Relaxed structures from a DFT study of interstitial H in amorphous In-Ga-Zn oxide (In:Ga:Zn = 2:1:2)

They can include metastable forms and reference structures, such as a clean host or a free molecule. Learned potentials proposed many of the starting structures, and made any amorphous part.

A periodic cell (Ga14HIn28O91Zn28, charge +1), relaxed in HSE06:
162
Lattice="12.7228 0 0 0 12.7228 0 0 0 12.7228" pbc="T T T"
Zn 5.989 5.592 0.018
O 4.891 9.011 0.204
Zn 0.904 6.775 0.298
Ga 4.639 10.916 0.265
Ga 1.844 12.553 0.375
O 5.464 0.893 0.47
In 8.245 3.655 0.484
O 12.495 2.537 0.573
O 3.349 3.693 0.595
In 8.555 6.987 0.573
O 7.719 9.125 0.565
Ga 1.612 2.783 0.727
Zn 1.314 9.672 0.727
O 2.887 11.07 0.67
O 8.032 12.045 0.914
Ga 11.398 12.176 1.016
O 6.314 4.006 1.131
O 12.437 8.163 1.118
O 9.378 5.151 1.226
O 10.521 10.515 1.222
O 2.34 1.226 1.444
Ga 8.671 10.456 1.437
O 0.418 11.932 1.411
In 4.847 2.597 1.493
O 6.554 6.767 1.528
O 2.48 6.859 1.572
O 8.243 1.942 1.81
H 9.696 0.948 1.913
Zn 3.032 5.073 1.984
In 5.953 8.769 2.031
O 5.411 11.001 1.988
In 6.544 0.177 2.136
O 10.6 0.679 2.189
Zn 11.67 2.493 2.277
O 1.468 3.911 2.339
O 9.641 7.638 2.377
Ga 11.483 7.903 2.644
O 1.758 9.545 2.723
Zn 3.57 10.727 2.941
Zn 1.174 0.129 3.011
Ga 2.617 7.942 3.051
In 9.884 5.461 3.176
O 5.129 1.575 3.274
O 8.665 10.33 3.284
O 4.339 4.994 3.378
In 6.259 5.834 3.432
O 11.774 6.281 3.425
O 4.251 8.761 3.385
O 10.514 3.477 3.497
O 0.21 1.738 3.696
In 8.795 2.188 3.795
O 6.816 8.015 3.812
Zn 10.567 10.867 3.807
Zn 8.691 8.392 3.937
O 7.503 0.374 3.993
Ga 1.323 3.198 3.987
O 11.651 9.163 3.973
O 12.232 11.85 3.993
O 2.728 12.109 3.979
O 8.065 5.118 4.133
Zn 0.674 10.303 4.146
Zn 3.565 1.078 4.5
O 2.113 7.086 4.642
Zn 0.254 6.148 4.894
Zn 6.194 1.592 5.043
Zn 3.491 5.579 5.043
O 5.879 10.619 5.141
In 7.805 11.358 5.064
O 2.544 2.589 5.195
O 0.38 4.259 5.2
In 11.954 0.714 5.283
O 10.093 1.515 5.274
Zn 11.252 3.468 5.417
O 5.311 6.335 5.448
In 5.515 8.511 5.37
O 9.429 7.659 5.536
O 7.658 2.737 5.563
O 9.732 10.716 5.625
Zn 8.323 4.58 6.029
In 11.108 8.766 5.985
O 4.841 0.702 6.056
O 0.869 10.031 6.06
O 12.601 7.336 6.41
In 4.356 11.301 6.373
In 1.885 8.3 6.45
O 10.159 4.5 6.579
O 3.842 9.108 6.586
Zn 8.821 1.665 6.773
O 2.732 5.179 6.83
O 12.343 2.264 6.913
O 8.039 12.554 6.882
In 1.44 3.442 6.988
Zn 8.262 7.358 6.989
O 11.822 12.37 7.022
In 5.53 5.309 7.237
O 6.665 8.516 7.195
O 2.879 12.226 7.415
O 7.557 5.621 7.552
In 9.967 11.436 7.59
In 0.976 11.517 7.582
O 5.145 3.373 7.686
In 4.12 1.422 7.932
O 10.73 9.506 7.852
Zn 12.647 6.672 8.234
O 5.414 11.023 8.228
O 9.912 1.97 8.344
Ga 6.903 12.122 8.31
In 10.806 3.913 8.435
O 0.083 4.748 8.376
O 1.768 7.52 8.44
Ga 11.72 1.156 8.451
Ga 2.869 6.007 8.496
O 4.581 6.617 8.506
O 2.396 2.428 8.562
In 4.908 8.698 8.581
O 6.11 0.951 8.892
Zn 7.675 9.147 8.875
O 8.242 10.97 8.926
O 8.97 7.631 8.976
O 0.61 0.406 9.06
Zn 6.292 3.021 9.166
O 0.458 10.344 9.168
Ga 10.462 8.684 9.441
O 10.728 12.397 9.365
O 8.009 3.679 9.461
O 3.404 9.574 9.728
Zn 4.026 11.351 9.733
In 8.254 5.714 9.76
O 11.938 7.606 9.853
O 3.713 0.505 10.014
O 11.899 2.618 9.977
O 2.462 5.077 9.971
O 10.299 5.222 9.963
Ga 1.973 1.248 10.094
Zn 8.861 2.081 10.083
O 6.366 8.531 10.086
In 1.467 8.92 10.17
In 0.663 4.107 10.341
Zn 9.246 11.71 10.509
In 12.384 11.735 10.566
O 10.16 9.956 10.76
O 7.953 0.458 10.85
O 5.358 2.857 10.89
In 5.719 0.764 11.096
Ga 11.256 6.282 11.075
In 3.752 4.059 11.234
O 1.274 0.1 11.443
O 1.916 2.754 11.377
O 5.447 11.328 11.41
Zn 6.45 9.419 11.688
Zn 11.387 2.051 11.804
O 0.016 5.514 11.809
O 7.713 5.71 11.774
O 4.408 5.93 11.853
O 0.172 10.161 11.881
O 9.44 2.486 11.973
O 10.203 7.408 12.048
O 1.916 8.158 12.014
O 10.933 0.031 12.063
Zn 3.691 7.569 12.356
In 11.175 9.191 12.431
Zn 8.803 0.735 12.622

A periodic cell (Ga14HIn28O91Zn28, charge +1), relaxed in r2SCAN:
162
Lattice="12.7228 0 0 0 12.7228 0 0 0 12.7228" pbc="T T T"
In 8.089 3.765 0
Zn 5.819 5.714 0.047
Zn 8.956 0.87 0.207
O 4.943 9.099 0.169
Zn 0.994 6.697 0.3
Ga 4.764 11.086 0.289
Ga 1.963 12.599 0.314
O 5.298 0.43 0.37
O 12.603 2.544 0.449
O 3.245 3.971 0.384
Ga 1.674 2.873 0.576
In 8.543 7.021 0.584
O 7.765 9.106 0.564
Zn 1.5 9.585 0.634
O 2.965 11.085 0.664
In 4.678 2.419 0.765
O 6.145 3.937 0.794
O 8.034 12.005 0.864
Ga 11.428 12.239 1.034
O 2.692 1.385 1.059
O 9.239 5.087 1.106
O 12.45 8.085 1.094
O 10.579 10.544 1.267
Ga 8.702 10.452 1.426
O 0.496 12.128 1.358
O 7.92 1.975 1.595
O 6.485 6.747 1.56
O 2.322 6.735 1.721
O 10.534 0.799 1.996
Zn 3.093 5.017 2.032
In 5.91 8.765 2.03
In 6.567 0.203 2.065
Zn 11.768 2.445 2.129
O 5.454 10.984 2.068
O 1.562 3.783 2.33
O 9.633 7.574 2.382
Ga 11.496 7.792 2.614
H 6.088 2.663 2.735
O 1.773 9.546 2.661
O 5.418 1.983 2.941
Zn 3.563 10.707 2.893
In 9.84 5.334 3.037
Zn 1.078 0.017 3.078
Ga 2.595 7.911 3.058
In 9.101 1.768 3.284
O 8.655 10.289 3.273
O 10.566 3.382 3.358
O 11.745 6.162 3.39
O 4.229 8.735 3.43
O 4.33 5.089 3.452
In 6.26 5.869 3.496
O 0.202 1.684 3.683
Zn 10.549 10.777 3.729
O 6.823 8.024 3.826
O 11.644 9.092 3.916
O 2.7 12.113 3.876
O 7.46 0.414 3.975
Ga 1.337 3.14 3.982
Zn 8.712 8.329 3.96
O 12.164 11.818 3.959
O 8.07 5.119 4.131
Zn 0.621 10.229 4.057
O 2.088 7.107 4.684
Zn 0.23 6.131 4.87
Zn 6.161 1.67 4.971
In 7.814 11.354 5.025
O 0.353 4.231 5.148
Zn 3.505 5.621 5.097
Zn 3.03 0.747 5.196
In 11.789 0.739 5.229
O 9.891 1.54 5.204
O 5.891 10.608 5.167
O 2.461 2.541 5.302
Zn 11.195 3.523 5.275
In 5.529 8.494 5.398
O 5.383 6.299 5.549
O 9.442 7.715 5.596
O 9.756 10.737 5.602
O 7.226 2.885 6.01
Zn 8.312 4.492 5.961
In 11.152 8.831 5.996
O 0.681 9.977 5.998
O 4.872 0.758 6.103
O 12.569 7.3 6.397
In 1.846 8.327 6.433
In 4.394 11.274 6.419
O 10.145 4.563 6.466
O 3.836 9.122 6.643
Zn 8.614 1.738 6.741
O 2.705 5.144 6.793
O 2.666 12.299 6.845
O 12.186 2.315 6.905
O 8.008 12.531 6.863
In 1.357 3.441 6.984
Zn 8.326 7.299 7.042
O 11.738 12.413 6.973
O 6.714 8.497 7.219
In 5.656 5.22 7.304
In 0.876 11.525 7.479
In 9.908 11.47 7.595
O 7.671 5.548 7.736
O 10.806 9.593 7.885
In 4.27 1.548 8
Zn 12.645 6.674 8.215
O 9.724 2.079 8.333
O 5.017 3.56 8.311
In 10.796 3.939 8.321
O 0.06 4.753 8.332
O 5.377 11.036 8.276
Ga 6.904 12.119 8.308
Ga 11.673 1.181 8.442
Ga 2.875 6.022 8.409
O 4.595 6.592 8.446
O 1.768 7.541 8.403
O 2.401 2.379 8.472
In 4.968 8.637 8.582
O 6.252 1.017 8.935
Zn 7.722 9.178 8.892
O 0.594 0.393 8.982
O 9.036 7.698 8.987
O 8.235 11.015 9.015
O 0.616 10.36 9.13
O 10.706 12.466 9.341
Ga 10.52 8.741 9.459
Zn 6.3 3.07 9.594
O 3.716 0.347 9.77
In 8.239 5.814 9.84
O 11.856 2.591 9.887
O 2.352 5.169 9.894
O 10.287 5.239 9.91
O 11.999 7.628 9.854
Zn 4.029 11.177 9.885
Ga 2.011 1.194 9.991
O 3.518 9.327 9.986
O 6.432 8.469 10.095
Zn 8.973 2.059 10.156
In 1.393 8.827 10.197
O 7.862 3.701 10.33
In 0.616 4.084 10.308
In 12.434 11.702 10.537
Zn 9.319 11.785 10.624
O 10.298 10.043 10.772
O 8.052 0.495 11.02
In 5.899 0.564 11.043
In 3.742 4.205 11.037
Ga 11.257 6.284 11.064
O 5.103 2.592 11.194
O 1.943 2.732 11.209
O 1.413 0.003 11.345
O 5.522 11.202 11.303
O 4.515 6.092 11.507
Zn 11.474 1.968 11.735
Zn 3.919 7.885 11.706
Zn 6.541 9.392 11.696
O 0.011 5.496 11.79
O 7.591 5.937 11.785
O 0.278 10.092 11.853
O 9.621 2.479 12.017
O 10.196 7.438 11.998
O 2.012 8.073 12.027
O 11.086 12.686 11.996
In 11.239 9.194 12.471

A periodic cell (Ga14HIn28O91Zn28, charge +1), relaxed in HSE06:
162
Lattice="12.7228 0 0 0 12.7228 0 0 0 12.7228" pbc="T T T"
Zn 5.851 5.715 0.036
Zn 8.948 0.879 0.222
O 4.936 9.108 0.175
Zn 0.976 6.716 0.3
Ga 4.756 11.093 0.298
Ga 1.96 12.602 0.304
O 5.316 0.451 0.37
O 3.252 3.951 0.41
O 12.606 2.566 0.459
Ga 1.677 2.865 0.596
In 8.544 7.03 0.575
O 7.759 9.11 0.574
Zn 1.483 9.599 0.632
O 6.163 3.913 0.732
O 2.959 11.093 0.661
In 4.689 2.417 0.769
O 8.034 12.004 0.88
O 2.697 1.378 1.046
Ga 11.421 12.231 1.016
O 9.22 5.099 1.1
O 12.427 8.093 1.097
O 10.569 10.544 1.24
O 0.487 12.144 1.34
Ga 8.7 10.451 1.436
O 7.924 1.97 1.624
O 6.488 6.756 1.564
O 2.307 6.737 1.726
O 10.528 0.793 1.976
Zn 3.082 5.023 2.047
In 5.896 8.766 2.028
In 6.571 0.199 2.066
Zn 11.753 2.438 2.133
O 5.449 10.992 2.063
O 1.577 3.765 2.349
O 9.62 7.572 2.377
Ga 11.475 7.792 2.614
H 6.125 2.629 2.72
O 1.759 9.543 2.664
O 5.431 1.98 2.922
Zn 3.548 10.716 2.891
In 9.825 5.327 3.022
Zn 1.063 0.019 3.065
Ga 2.589 7.918 3.056
In 9.109 1.741 3.289
O 8.66 10.292 3.279
O 10.536 3.382 3.354
O 11.714 6.166 3.395
O 4.22 8.746 3.415
O 4.341 5.125 3.452
In 6.258 5.9 3.504
O 0.183 1.683 3.69
O 6.799 8.043 3.827
Zn 10.547 10.771 3.757
O 11.63 9.08 3.928
O 2.69 12.133 3.853
O 7.457 0.395 3.971
Ga 1.327 3.126 3.994
Zn 8.697 8.319 3.955
O 12.167 11.813 3.963
O 8.07 5.181 4.133
Zn 0.608 10.216 4.071
O 2.086 7.119 4.685
Zn 0.219 6.126 4.865
Zn 6.165 1.65 4.984
In 7.814 11.355 5.033
O 0.351 4.226 5.149
Zn 3.51 5.644 5.104
Zn 3.027 0.727 5.213
In 11.809 0.722 5.238
O 9.924 1.51 5.182
O 5.901 10.61 5.201
O 2.437 2.519 5.309
Zn 11.194 3.514 5.266
In 5.528 8.506 5.41
O 5.381 6.317 5.563
O 9.423 7.733 5.607
O 9.741 10.74 5.612
O 7.294 2.855 5.947
Zn 8.314 4.496 5.946
In 11.143 8.806 5.999
O 0.688 9.958 6.009
O 4.864 0.756 6.126
O 12.566 7.296 6.394
In 1.846 8.32 6.435
In 4.406 11.268 6.448
O 10.145 4.527 6.476
O 3.838 9.113 6.647
Zn 8.658 1.726 6.728
O 2.699 5.141 6.794
O 2.656 12.24 6.818
O 12.2 2.301 6.909
O 8.019 12.529 6.866
In 1.363 3.431 6.983
O 11.753 12.4 6.971
Zn 8.316 7.315 7.06
O 6.69 8.489 7.234
In 5.658 5.265 7.321
In 0.875 11.509 7.484
In 9.923 11.46 7.593
O 7.667 5.554 7.739
O 10.795 9.579 7.873
In 4.295 1.57 8.011
O 5.079 3.554 8.245
Zn 12.645 6.665 8.21
O 9.747 2.072 8.341
In 10.818 3.923 8.317
O 0.069 4.742 8.336
O 5.397 11.045 8.28
Ga 6.92 12.127 8.311
Ga 11.686 1.176 8.447
Ga 2.863 6.009 8.41
O 1.767 7.535 8.399
O 2.418 2.377 8.456
O 4.577 6.593 8.464
In 4.95 8.629 8.589
Zn 7.702 9.186 8.903
O 0.606 0.391 8.977
O 6.264 1.011 8.958
O 9.021 7.703 9
O 8.248 11.018 9.004
O 0.608 10.364 9.136
O 10.729 12.449 9.329
Ga 10.512 8.741 9.454
Zn 6.287 3.081 9.607
O 3.718 0.355 9.74
In 8.264 5.8 9.831
O 11.987 7.628 9.84
O 11.87 2.592 9.891
O 2.365 5.14 9.89
O 10.3 5.239 9.887
Zn 4.052 11.188 9.879
Ga 2.024 1.202 9.978
O 3.503 9.343 9.964
O 6.4 8.51 10.099
Zn 8.969 2.064 10.16
In 1.399 8.838 10.185
O 7.861 3.71 10.331
In 0.621 4.083 10.31
In 12.455 11.715 10.537
Zn 9.338 11.789 10.613
O 10.275 10.021 10.773
O 8.059 0.495 11.031
Ga 11.259 6.288 11.048
In 5.915 0.573 11.053
In 3.724 4.208 11.08
O 5.077 2.593 11.167
O 1.939 2.735 11.209
O 1.432 0.003 11.331
O 5.51 11.226 11.321
O 4.494 6.084 11.546
Zn 11.476 1.979 11.746
Zn 3.902 7.878 11.735
Zn 6.531 9.409 11.709
O 0.011 5.503 11.769
O 7.609 5.963 11.764
O 0.261 10.098 11.848
O 9.617 2.486 12.024
O 10.212 7.429 12.007
O 1.994 8.087 12.012
O 11.101 12.689 11.981
In 11.233 9.194 12.46
In 8.105 3.773 12.713

A periodic cell (Ga14HIn28O91Zn28, charge +1), relaxed in r2SCAN:
162
Lattice="12.7228 0 0 0 12.7228 0 0 0 12.7228" pbc="T T T"
Zn 5.967 5.7 0.011
O 4.906 8.975 0.166
Ga 4.54 10.813 0.196
Zn 8.919 0.878 0.294
Zn 0.905 6.779 0.287
In 8.235 3.789 0.407
Ga 1.806 12.53 0.369
O 5.569 1.283 0.495
H 6.408 1.781 0.457
O 12.562 2.499 0.532
O 7.736 9.179 0.543
O 3.376 3.7 0.615
In 8.574 7.047 0.588
Ga 1.671 2.74 0.724
Zn 1.286 9.646 0.74
O 2.826 11.021 0.688
O 7.902 12.071 0.947
O 12.444 8.169 1.117
Ga 11.362 12.28 1.106
O 9.425 5.208 1.217
O 6.339 4.245 1.291
O 10.502 10.583 1.283
O 0.398 11.923 1.423
O 2.361 1.168 1.466
O 6.556 6.865 1.485
Ga 8.643 10.525 1.454
O 2.477 6.889 1.569
O 7.899 2.05 1.706
In 4.847 2.969 1.919
O 10.416 0.827 2.037
Zn 2.918 5.114 1.961
In 5.96 8.83 2.036
O 5.292 11.028 1.954
In 6.404 0.14 2.191
Zn 11.66 2.431 2.199
O 1.457 3.886 2.33
O 9.652 7.664 2.381
Ga 11.491 7.875 2.647
O 1.751 9.545 2.747
Zn 3.521 10.718 2.947
Zn 1.199 0.102 3.015
Ga 2.606 7.937 3.075
In 9.893 5.415 3.193
O 4.344 4.778 3.291
In 6.285 5.803 3.332
O 8.644 10.291 3.294
O 5.093 1.524 3.352
O 10.516 3.42 3.447
O 11.801 6.237 3.389
O 4.243 8.753 3.385
In 8.984 1.851 3.504
O 0.221 1.701 3.675
O 6.82 8.019 3.8
Zn 10.558 10.826 3.765
O 7.499 0.315 3.972
Ga 1.275 3.192 3.984
Zn 8.699 8.339 3.962
O 11.666 9.141 3.964
O 12.217 11.83 3.962
Zn 0.646 10.282 4.147
O 2.737 12.08 4.082
O 8.078 5.265 4.181
Zn 3.523 1.1 4.551
O 2.12 7.004 4.625
Zn 0.21 6.123 4.908
Zn 3.469 5.446 5.005
Zn 6.261 1.563 5.084
O 5.853 10.608 5.067
In 7.816 11.289 5.059
O 10.103 1.446 5.225
O 2.559 2.655 5.18
O 0.322 4.234 5.198
In 11.982 0.681 5.287
O 5.254 6.281 5.337
Zn 11.181 3.404 5.385
In 5.498 8.481 5.35
O 7.708 2.709 5.483
O 9.481 7.674 5.56
O 9.776 10.705 5.623
Zn 8.307 4.52 5.988
In 11.153 8.823 6.015
O 4.825 0.713 6.072
O 0.781 9.968 6.066
In 4.308 11.304 6.269
O 12.597 7.301 6.422
In 1.88 8.243 6.447
O 10.145 4.479 6.562
O 3.816 9.101 6.557
Zn 8.826 1.671 6.709
O 2.73 5.17 6.829
O 8.034 12.524 6.842
O 12.328 2.232 6.9
In 1.383 3.464 7
Zn 8.3 7.345 6.979
O 11.795 12.345 7.032
In 5.548 5.362 7.193
O 6.67 8.494 7.178
O 7.58 5.616 7.545
O 2.882 12.095 7.525
In 9.926 11.449 7.619
In 0.92 11.478 7.58
O 5.212 3.412 7.694
In 4.183 1.518 7.935
O 10.691 9.519 7.892
O 5.386 11.017 8.152
O 9.878 1.934 8.322
Zn 12.626 6.658 8.256
Ga 6.883 12.096 8.255
O 0.056 4.735 8.383
Ga 11.697 1.149 8.455
O 2.396 2.429 8.536
In 10.733 3.904 8.453
Ga 2.881 5.997 8.508
O 4.582 6.655 8.476
O 1.758 7.498 8.46
In 4.905 8.751 8.589
O 6.187 0.968 8.847
Zn 7.684 9.158 8.867
O 8.968 7.65 8.999
O 8.207 11.002 8.989
O 0.604 0.404 9.052
Zn 6.421 3.048 9.123
O 0.395 10.328 9.171
Zn 3.757 11.431 9.394
O 10.697 12.416 9.389
O 8.134 3.679 9.472
Ga 10.459 8.715 9.496
O 3.371 9.622 9.735
In 8.265 5.741 9.764
O 11.959 7.634 9.871
O 3.755 0.545 9.955
O 11.882 2.609 9.969
O 2.488 5.036 9.971
O 10.319 5.263 9.976
Ga 1.98 1.243 10.067
O 6.368 8.571 10.103
Zn 8.894 2.042 10.166
In 1.42 8.912 10.184
In 0.664 4.092 10.352
In 12.363 11.735 10.593
Zn 9.223 11.796 10.608
O 5.459 2.848 10.841
O 10.147 10.016 10.795
O 7.977 0.522 11.032
In 5.764 0.723 11.006
Ga 11.275 6.31 11.098
In 3.805 3.998 11.235
O 1.366 0.024 11.393
O 1.957 2.721 11.369
O 5.515 11.386 11.514
Zn 6.524 9.532 11.67
Zn 11.401 2.026 11.8
O 0.027 5.513 11.825
O 7.72 5.665 11.803
O 4.425 5.923 11.773
O 0.189 10.123 11.874
O 9.499 2.534 12.032
O 10.192 7.457 12.022
O 1.936 8.135 12.014
O 11.016 0.02 12.064
Zn 3.712 7.562 12.278
In 11.148 9.254 12.483

A periodic cell (Ga14HIn28O91Zn28, charge +1), relaxed in HSE06:
162
Lattice="12.7228 0 0 0 12.7228 0 0 0 12.7228" pbc="T T T"
H 6.011 2.067 0.224
O 4.899 8.979 0.2
Ga 4.56 10.833 0.236
Zn 8.918 0.87 0.295
Zn 0.885 6.808 0.289
O 5.503 1.256 0.411
In 8.24 3.727 0.396
Ga 1.804 12.531 0.373
O 12.554 2.552 0.551
In 8.575 7.031 0.595
O 7.705 9.149 0.594
O 3.344 3.692 0.651
O 2.837 11.037 0.697
Ga 1.656 2.748 0.756
O 6.234 3.962 0.781
Zn 1.265 9.683 0.759
O 7.916 12.064 0.93
O 12.438 8.191 1.138
Ga 11.361 12.254 1.088
O 9.338 5.176 1.245
O 10.481 10.57 1.243
O 0.394 11.896 1.418
O 2.3 1.165 1.49
O 6.541 6.762 1.545
Ga 8.631 10.52 1.46
O 2.472 6.908 1.583
O 7.922 2.054 1.775
O 10.432 0.798 2.036
In 4.848 3.048 1.964
Zn 2.917 5.135 1.968
In 5.961 8.793 2.027
O 5.323 11.076 1.962
In 6.443 0.251 2.106
Zn 11.65 2.403 2.217
O 1.469 3.908 2.367
O 9.64 7.634 2.389
Ga 11.474 7.873 2.649
O 1.774 9.56 2.771
Zn 3.551 10.753 2.943
Zn 1.193 0.1 3.013
Ga 2.622 7.957 3.082
In 9.881 5.397 3.188
O 5.109 1.577 3.332
O 4.43 4.825 3.259
O 8.664 10.303 3.296
O 11.772 6.24 3.401
O 4.269 8.751 3.382
In 8.994 1.84 3.539
O 10.511 3.418 3.465
In 6.297 5.934 3.486
O 0.221 1.705 3.699
O 6.824 8.061 3.826
Zn 10.569 10.839 3.798
O 7.48 0.313 3.947
Ga 1.266 3.195 4.001
Zn 8.722 8.366 3.967
O 11.651 9.136 3.97
O 12.237 11.831 3.985
O 2.753 12.103 4.081
O 8.08 5.264 4.204
Zn 0.645 10.27 4.163
Zn 3.539 1.12 4.548
O 2.136 7.007 4.624
Zn 0.211 6.12 4.899
Zn 3.473 5.461 5.028
In 7.813 11.315 5.036
Zn 6.27 1.556 5.077
O 5.861 10.623 5.106
O 10.127 1.426 5.23
O 2.578 2.688 5.169
O 0.328 4.235 5.22
In 12.001 0.681 5.301
Zn 11.192 3.402 5.395
O 5.244 6.311 5.384
In 5.496 8.528 5.376
O 7.735 2.687 5.482
O 9.478 7.688 5.57
O 9.752 10.707 5.626
Zn 8.324 4.493 6.009
In 11.161 8.8 6.015
O 4.817 0.728 6.084
O 0.777 9.939 6.078
In 4.307 11.323 6.272
O 12.607 7.294 6.419
In 1.886 8.235 6.457
O 10.159 4.454 6.592
O 3.81 9.099 6.556
Zn 8.852 1.656 6.719
O 2.736 5.165 6.845
O 8.039 12.525 6.828
O 12.348 2.223 6.909
In 1.401 3.458 7.005
Zn 8.302 7.347 6.991
O 11.805 12.339 7.03
In 5.563 5.384 7.234
O 6.655 8.474 7.188
O 2.851 12.042 7.499
O 7.589 5.608 7.551
In 9.935 11.438 7.606
In 0.902 11.45 7.584
O 5.254 3.424 7.658
O 10.717 9.521 7.875
In 4.221 1.549 7.952
O 5.39 11.014 8.133
Ga 6.888 12.087 8.23
O 9.9 1.944 8.34
Zn 12.638 6.648 8.254
O 0.087 4.726 8.397
Ga 11.71 1.138 8.463
O 2.411 2.403 8.509
In 10.79 3.89 8.461
Ga 2.881 5.984 8.525
O 4.574 6.656 8.49
O 1.764 7.488 8.462
In 4.902 8.745 8.593
O 6.2 0.953 8.835
Zn 7.677 9.154 8.877
O 8.976 7.655 8.988
O 8.217 10.995 8.95
O 0.611 0.395 9.06
Zn 6.405 3.051 9.14
O 0.408 10.325 9.191
Zn 3.729 11.416 9.336
O 10.715 12.392 9.375
O 8.099 3.687 9.544
Ga 10.466 8.719 9.473
O 3.368 9.607 9.712
In 8.298 5.74 9.754
O 3.755 0.516 9.915
O 11.947 7.629 9.857
O 11.909 2.614 9.978
O 2.513 5.001 9.973
O 10.337 5.259 9.955
Ga 2 1.239 10.062
O 6.354 8.587 10.1
Zn 8.893 2.039 10.167
In 1.437 8.911 10.183
In 0.688 4.09 10.368
In 12.388 11.745 10.595
Zn 9.229 11.784 10.578
O 5.352 2.778 10.762
O 10.11 9.977 10.791
O 7.981 0.507 11.011
In 5.763 0.678 10.979
Ga 11.28 6.309 11.084
In 3.807 3.992 11.29
O 1.387 0.023 11.395
O 1.961 2.711 11.371
O 5.52 11.364 11.534
Zn 6.49 9.527 11.68
Zn 11.424 2.025 11.811
O 0.037 5.525 11.807
O 7.746 5.779 11.765
O 4.38 5.923 11.823
O 0.171 10.129 11.873
O 9.511 2.51 12.04
O 1.92 8.152 12.013
O 11.051 0.02 12.053
O 10.234 7.428 12.075
Zn 3.686 7.566 12.326
In 11.146 9.247 12.465
Zn 6.002 5.711 12.664

A periodic cell (Ga14HIn28O91Zn28, charge -1), relaxed in r2SCAN:
162
Lattice="12.7228 0 0 0 12.7228 0 0 0 12.7228" pbc="T T T"
Zn 5.829 5.699 0.053
O 4.944 9.165 0.178
In 8.014 3.701 0.304
Zn 0.958 6.745 0.308
Ga 4.757 11.165 0.31
O 5.255 0.631 0.402
Ga 1.902 12.591 0.37
O 12.455 2.553 0.499
O 3.232 3.856 0.487
Zn 9.043 0.926 0.6
Ga 1.557 2.851 0.639
In 8.521 6.973 0.576
O 7.764 9.147 0.571
O 2.951 11.114 0.644
Zn 1.46 9.608 0.683
O 7.942 12.078 0.831
O 6.025 3.929 0.866
O 12.427 8.127 1.116
Ga 11.404 12.246 1.072
O 9.27 5.07 1.184
O 2.486 1.352 1.287
In 4.596 2.447 1.311
O 10.522 10.572 1.28
Ga 8.645 10.534 1.447
O 0.454 12.031 1.399
O 6.537 6.751 1.541
O 2.246 6.785 1.737
O 7.89 2.062 1.817
O 10.461 0.778 2.042
Zn 3.01 5.075 1.999
In 5.92 8.777 2.011
O 5.433 11.028 2.072
In 6.496 0.244 2.186
Zn 11.633 2.412 2.218
O 1.473 3.853 2.335
O 9.646 7.586 2.378
Ga 11.498 7.832 2.65
O 1.781 9.545 2.686
Zn 3.577 10.695 2.934
Zn 1.126 0.058 3.056
In 9.866 5.394 3.12
Ga 2.611 7.911 3.093
O 5.045 1.591 3.188
O 8.66 10.347 3.292
O 4.27 5.307 3.368
O 11.774 6.212 3.44
O 4.238 8.76 3.415
O 10.518 3.424 3.467
In 6.245 5.899 3.546
O 0.203 1.694 3.662
In 8.879 1.999 3.673
O 6.827 8.06 3.795
Zn 10.547 10.836 3.762
Zn 8.706 8.391 3.927
O 11.659 9.134 3.944
O 2.695 12.086 3.921
O 7.492 0.377 4.018
Ga 1.314 3.157 3.98
O 12.213 11.809 3.965
Zn 0.662 10.248 4.094
O 8.084 5.242 4.173
Zn 3.588 0.99 4.465
O 2.105 7.124 4.723
Zn 0.269 6.125 4.913
Zn 6.05 1.993 5.043
Zn 3.582 5.639 5.145
In 7.835 11.41 5.136
O 2.519 2.497 5.203
O 0.367 4.22 5.188
O 5.944 10.581 5.151
In 11.978 0.675 5.291
O 10.12 1.456 5.267
Zn 11.222 3.431 5.385
In 5.548 8.495 5.411
O 7.784 2.749 5.491
H 4.087 3.308 5.603
O 5.386 6.388 5.577
O 9.442 7.747 5.558
O 9.781 10.744 5.637
O 5.022 3.597 5.674
O 4.859 0.673 5.996
Zn 8.351 4.581 6.007
In 11.154 8.822 6.002
O 0.786 10.018 6.034
O 12.591 7.316 6.422
In 1.889 8.333 6.477
In 4.537 11.279 6.466
O 10.201 4.526 6.55
Zn 8.802 1.661 6.74
O 3.871 9.146 6.677
O 2.663 5.155 6.83
O 12.338 2.236 6.917
In 1.396 3.428 7.005
Zn 8.288 7.367 6.99
O 11.823 12.351 7.041
O 8.078 12.558 7.021
O 6.718 8.574 7.244
In 5.588 5.034 7.308
O 2.899 12.121 7.367
O 7.654 5.641 7.56
In 9.962 11.432 7.64
In 0.965 11.515 7.564
In 4.032 1.169 7.916
O 10.852 9.537 7.906
Zn 12.632 6.655 8.232
O 9.876 1.975 8.331
In 10.729 3.925 8.444
O 0.03 4.73 8.381
O 4.585 6.591 8.421
O 5.502 11.126 8.391
Ga 11.71 1.166 8.475
O 2.504 2.424 8.528
Ga 2.875 6.021 8.461
O 1.751 7.535 8.45
In 4.979 8.62 8.598
Ga 7.048 12.265 8.616
O 5.983 1.168 8.735
Zn 7.705 9.139 8.932
O 0.647 0.434 9.03
O 9.02 7.646 9.013
O 8.355 10.894 9.003
Zn 6.097 3.198 9.107
O 0.597 10.371 9.202
O 10.762 12.432 9.394
O 7.908 3.643 9.547
Ga 10.485 8.714 9.481
In 8.19 5.71 9.75
O 2.377 5.134 9.942
O 11.976 7.608 9.886
Zn 4.095 11.173 9.892
O 3.67 0.353 10.032
O 11.848 2.604 9.98
O 10.258 5.211 10.018
O 3.527 9.326 10.014
Ga 1.983 1.241 10.106
Zn 8.75 2.019 10.065
O 6.408 8.473 10.165
In 1.384 8.831 10.227
O 7.773 0.322 10.378
In 0.599 4.113 10.358
In 12.407 11.708 10.595
Zn 9.318 11.788 10.633
O 10.294 10.02 10.799
O 5.254 2.851 10.868
In 5.663 0.789 11.015
Ga 11.227 6.295 11.107
In 3.757 4.217 11.176
O 1.907 2.763 11.305
O 5.536 11.323 11.363
O 1.255 0.125 11.458
O 4.419 6.14 11.665
Zn 3.921 7.968 11.717
Zn 6.539 9.516 11.702
Zn 11.292 1.988 11.769
O 12.714 5.52 11.84
O 7.627 5.68 11.785
O 0.244 10.112 11.905
O 9.298 2.34 11.983
O 10.164 7.44 12.046
O 10.97 12.692 12.04
O 1.998 8.111 12.055
In 11.192 9.213 12.513
